Relaxed crystal structures

Nb3Ag (Pm-3n), relaxed in r2SCAN+rVV10:
{"group": "Pm-3n", "cell": {"a": 5.208}, "sites": [["Ag", "2a", 0, 0, 0], ["Nb", "6c", 0.25, 0, 0.5]]}

Zr3Ag (Fm-3m), relaxed in r2SCAN+rVV10:
{"group": "Fm-3m", "cell": {"a": 6.944}, "sites": [["Ag", "4a", 0, 0, 0], ["Zr", "4b", 0.5, 0.5, 0.5], ["Zr", "8c", 0.25, 0.25, 0.25]]}

Zr3Ag (Pm-3m), relaxed in r2SCAN+rVV10:
{"group": "Pm-3m", "cell": {"a": 4.381}, "sites": [["Ag", "1a", 0, 0, 0], ["Zr", "3c", 0, 0.5, 0.5]]}

AgPb3 (P4/mmm), relaxed in r2SCAN+rVV10:
{"group": "P4/mmm", "cell": {"a": 3.472, "c": 8.86}, "sites": [["Ag", "1a", 0, 0, 0], ["Pb", "1b", 0, 0, 0.5], ["Pb", "2h", 0.5, 0.5, 0.2153]]}

Nb3Ag (P4/mmm), relaxed in r2SCAN+rVV10:
{"group": "P4/mmm", "cell": {"a": 3.358, "c": 6.291}, "sites": [["Ag", "1a", 0, 0, 0], ["Nb", "1b", 0, 0, 0.5], ["Nb", "2h", 0.5, 0.5, 0.2655]]}

La3Ag (Pm-3m), relaxed in r2SCAN+rVV10:
{"group": "Pm-3m", "cell": {"a": 4.957}, "sites": [["Ag", "1a", 0, 0, 0], ["La", "3c", 0, 0.5, 0.5]]}

AgTe3 (R-3m), relaxed in r2SCAN:
{"group": "R-3m", "cell": {"a": 4.314, "c": 21.018}, "sites": [["Ag", "3a", 0, 0, 0], ["Te", "3b", 0, 0, 0.5], ["Te", "6c", 0, 0, 0.2594]]}

AgGa3 (Pm-3m), relaxed in r2SCAN+rVV10:
{"group": "Pm-3m", "cell": {"a": 4.109}, "sites": [["Ag", "1a", 0, 0, 0], ["Ga", "3c", 0, 0.5, 0.5]]}

AgGa3 (P4/mmm), relaxed in r2SCAN+rVV10:
{"group": "P4/mmm", "cell": {"a": 2.896, "c": 8.12}, "sites": [["Ag", "1a", 0, 0, 0], ["Ga", "1b", 0, 0, 0.5], ["Ga", "2h", 0.5, 0.5, 0.2451]]}

La3Ag (R-3c), relaxed in r2SCAN+rVV10:
{"group": "R-3c", "cell": {"a": 7.313, "c": 16.744}, "sites": [["Ag", "6a", 0, 0, 0.25], ["La", "18e", 0.4128, 0, 0.25]]}

La3Ag (P4/mmm), relaxed in r2SCAN:
{"group": "P4/mmm", "cell": {"a": 3.822, "c": 8.832}, "sites": [["La", "1a", 0, 0, 0], ["La", "2h", 0.5, 0.5, 0.2871], ["Ag", "1b", 0, 0, 0.5]]}

La3Ag (P4/mmm), relaxed in r2SCAN+rVV10:
{"group": "P4/mmm", "cell": {"a": 3.792, "c": 9.011}, "sites": [["La", "1a", 0, 0, 0], ["La", "2h", 0.5, 0.5, 0.2901], ["Ag", "1b", 0, 0, 0.5]]}

AgSn3 (Pmmm), relaxed in r2SCAN:
{"group": "Pmmm", "cell": {"a": 3.218, "b": 3.077, "c": 10.03}, "sites": [["Ag", "1a", 0, 0, 0], ["Sn", "1g", 0, 0.5, 0.5], ["Sn", "2t", 0.5, 0.5, 0.2135]]}

Zr3Ag (P63/mmc), relaxed in r2SCAN+rVV10:
{"group": "P6_3/mmc", "cell": {"a": 6.167, "c": 5.153}, "sites": [["Ag", "2c", "1/3", "2/3", 0.25], ["Zr", "6h", 0.8297, 0.6594, 0.25]]}

Hf3Ag (Pm-3m), relaxed in r2SCAN:
{"group": "Pm-3m", "cell": {"a": 4.352}, "sites": [["Ag", "1a", 0, 0, 0], ["Hf", "3c", 0, 0.5, 0.5]]}

Ti3Ag (Pm-3m), relaxed in r2SCAN+rVV10:
{"group": "Pm-3m", "cell": {"a": 4.095}, "sites": [["Ag", "1a", 0, 0, 0], ["Ti", "3c", 0, 0.5, 0.5]]}

Nb3Ag (Cmmm), relaxed in r2SCAN:
{"group": "Cmmm", "cell": {"a": 3.378, "b": 4.41, "c": 9.532}, "sites": [["Nb", "2a", 0, 0, 0], ["Nb", "4l", 0, 0.5, 0.2475], ["Ag", "2d", 0, 0, 0.5]]}

AgGa3 (Pmm2), relaxed in r2SCAN+rVV10:
{"group": "Pmm2", "cell": {"a": 2.942, "b": 2.896, "c": 8.248}, "sites": [["Ag", "1a", 0, 0, 0], ["Ga", "1b", 0, 0.5, 0.4956], ["Ga", "1c", 0.5, 0, 0.7271], ["Ga", "1d", 0.5, 0.5, 0.226]]}
